Relaxed surfaces of Ca3AlN3 (P21/c)

Miller indices refer to the conventional cell with roughly a = 6.8 Å, b = 6.0 Å, c = 9.6 Å, beta = 94.0°. A slab's termination, or an adsorbate's site, needn't be the most stable one. Unless it was free, the lattice is the bulk crystal's, which may come from another functional.

A (100) slab (8 Al, 24 Ca and 24 N atoms), relaxed in r2SCAN+rVV10:
56
Lattice="6.0789 0 0 0 9.7344 0 0 0 26.9476" pbc="T T F"
Ca 1.187 2.605 7.522
Ca 1.852 7.472 7.522
Ca 4.127 4.114 7.684
Ca 4.991 8.981 7.684
N 3.323 1.997 8.062
N 5.795 6.865 8.062
N 0.698 0.438 8.438
N 2.342 5.306 8.438
Al 2.466 0.631 9.034
Al 0.573 5.498 9.034
N 5.869 3.791 9.248
N 3.249 8.659 9.248
Ca 5.18 1.61 9.715
Ca 3.938 6.478 9.715
Ca 2.215 3.418 10.449
Ca 0.824 8.286 10.449
N 2.838 1.187 10.871
N 0.201 6.054 10.871
Al 5.521 4.348 11.149
Al 3.597 9.215 11.149
N 3.792 4.618 11.846
N 5.327 9.486 11.846
N 0.386 3.153 12.233
N 2.654 8.02 12.233
Ca 1.185 0.889 12.53
Ca 1.855 5.756 12.53
Ca 4.285 2.089 12.573
Ca 4.833 6.956 12.573
Ca 1.246 3.231 14.374
Ca 4.224 4.431 14.417
Ca 1.794 8.098 14.374
Ca 4.894 9.298 14.417
N 3.425 2.167 14.715
N 5.693 7.034 14.715
N 0.752 0.701 15.102
N 2.287 5.569 15.102
Al 2.482 0.972 15.799
Al 0.558 5.839 15.799
N 5.878 4.133 16.077
N 3.24 9 16.077
Ca 5.255 1.901 16.499
Ca 3.864 6.769 16.499
Ca 2.141 3.709 17.233
Ca 0.899 8.577 17.233
N 2.83 1.528 17.7
N 0.21 6.396 17.7
Al 5.506 4.689 17.914
Al 3.613 9.556 17.914
N 5.381 0.014 18.51
N 3.737 4.881 18.51
N 0.284 3.322 18.885
N 2.756 8.19 18.885
Ca 1.088 1.206 19.264
Ca 1.952 6.073 19.264
Ca 4.227 2.715 19.426
Ca 4.892 7.582 19.426

A (001) slab (8 Al, 24 Ca and 24 N atoms), relaxed in r2SCAN+rVV10:
56
Lattice="6.0789 0 0 0 6.839 0 0 0 33.3875" pbc="T T F"
Ca 4.917 2.765 7.417
N 5.596 4.758 8.054
Ca 3.905 6.523 8.053
N 0.297 1.104 8.221
Ca 1.611 3.151 8.749
Al 0.606 6.105 8.773
N 2.317 5.461 9.297
N 3.769 2.057 9.447
Al 5.513 1.396 9.919
Ca 4.4 4.452 10.159
N 5.824 6.455 10.558
Ca 2.167 0.799 10.764
N 0.37 2.65 11.01
Ca 1.334 4.717 11.364
Ca 4.413 2.503 12.401
N 3.453 4.543 12.671
Ca 5.177 6.394 12.808
N 2.812 0.76 13.083
Ca 1.315 2.636 13.528
Al 2.483 5.778 13.711
N 0.737 5.106 14.007
N 5.325 1.753 14.526
Al 3.584 1.059 14.836
Ca 4.781 4.227 14.994
N 3.26 6.08 15.432
Ca 0.849 0.431 15.698
N 2.606 2.242 15.925
Ca 1.685 4.314 16.175
Ca 4.725 2.203 17.213
N 5.645 4.275 17.462
Ca 3.888 6.086 17.69
N 0.221 0.437 17.955
Ca 1.742 2.29 18.393
Al 0.544 5.458 18.552
N 2.285 4.764 18.862
N 3.776 1.411 19.38
Al 5.522 0.739 19.677
Ca 4.354 3.881 19.86
N 5.851 5.757 20.305
Ca 2.138 0.123 20.58
N 0.414 1.973 20.717
Ca 1.373 4.013 20.986
Ca 4.373 1.799 22.023
N 3.409 3.867 22.377
Ca 5.206 5.718 22.624
N 2.785 0.062 22.829
Ca 1.36 2.065 23.229
Al 2.474 5.121 23.468
N 0.73 4.46 23.94
N 5.357 1.056 24.09
Al 3.646 0.412 24.614
Ca 4.65 3.366 24.639
N 3.337 5.413 25.166
N 2.556 1.758 25.333
Ca 0.866 6.833 25.334
Ca 1.877 3.752 25.97

A (011) slab (8 Al, 24 Ca and 24 N atoms), relaxed in r2SCAN+rVV10:
56
Lattice="6.839 0 0 -0.6442 11.4585 0 0 0 25.2497" pbc="T T F"
Ca 1.847 6.653 7.875
N 5.284 2.555 8.118
Ca -0.359 10.14 8.127
Ca 3.289 1.354 8.287
N 1.401 8.807 8.469
Ca 0.445 3.802 9.136
N 3.803 6.41 9.064
N 0.931 0.519 9.23
Al 5.96 1.275 9.234
Ca 3.666 8.768 9.152
Ca 4.285 4.072 9.425
N 4.062 11.337 9.571
N 0.331 6.12 9.718
Al 0.661 8.03 10.005
Al 5.337 6.642 10.189
N 2.459 3.034 10.331
N 5.713 8.522 10.407
Ca 1.959 10.604 10.366
Al 1.242 1.651 10.739
N 6.314 2.352 10.88
Ca 2.412 5.854 11.085
Ca 5.766 10.666 11.276
N 1.902 8.418 11.403
Ca 4.271 1.393 11.774
N 4.774 6.052 11.922
N 1.868 0.582 12.143
Ca 4.004 8.243 12.356
Ca 6.048 4.152 12.466
Ca 0.147 7.306 12.784
Ca 2.191 3.215 12.894
N 4.327 10.876 13.107
N 1.421 5.406 13.328
Ca 1.923 10.066 13.476
N 4.293 3.04 13.846
Ca 0.429 0.792 13.974
Ca 3.783 5.605 14.165
N -0.119 9.106 14.37
Al 4.953 9.807 14.51
N 0.482 2.937 14.842
Ca 4.236 0.855 14.884
N 3.735 8.424 14.919
Al 0.858 4.816 15.061
Al 5.533 3.428 15.245
N 5.864 5.339 15.532
N 2.133 0.121 15.679
Ca 1.909 7.386 15.825
Al 0.235 10.183 16.016
N 5.264 10.939 16.02
Ca 2.529 2.69 16.098
Ca 5.75 7.657 16.114
N 2.392 5.049 16.186
N 4.794 2.651 16.781
Ca 2.906 10.104 16.963
Ca 6.554 1.319 17.123
N 0.911 8.903 17.131
Ca 4.348 4.805 17.375
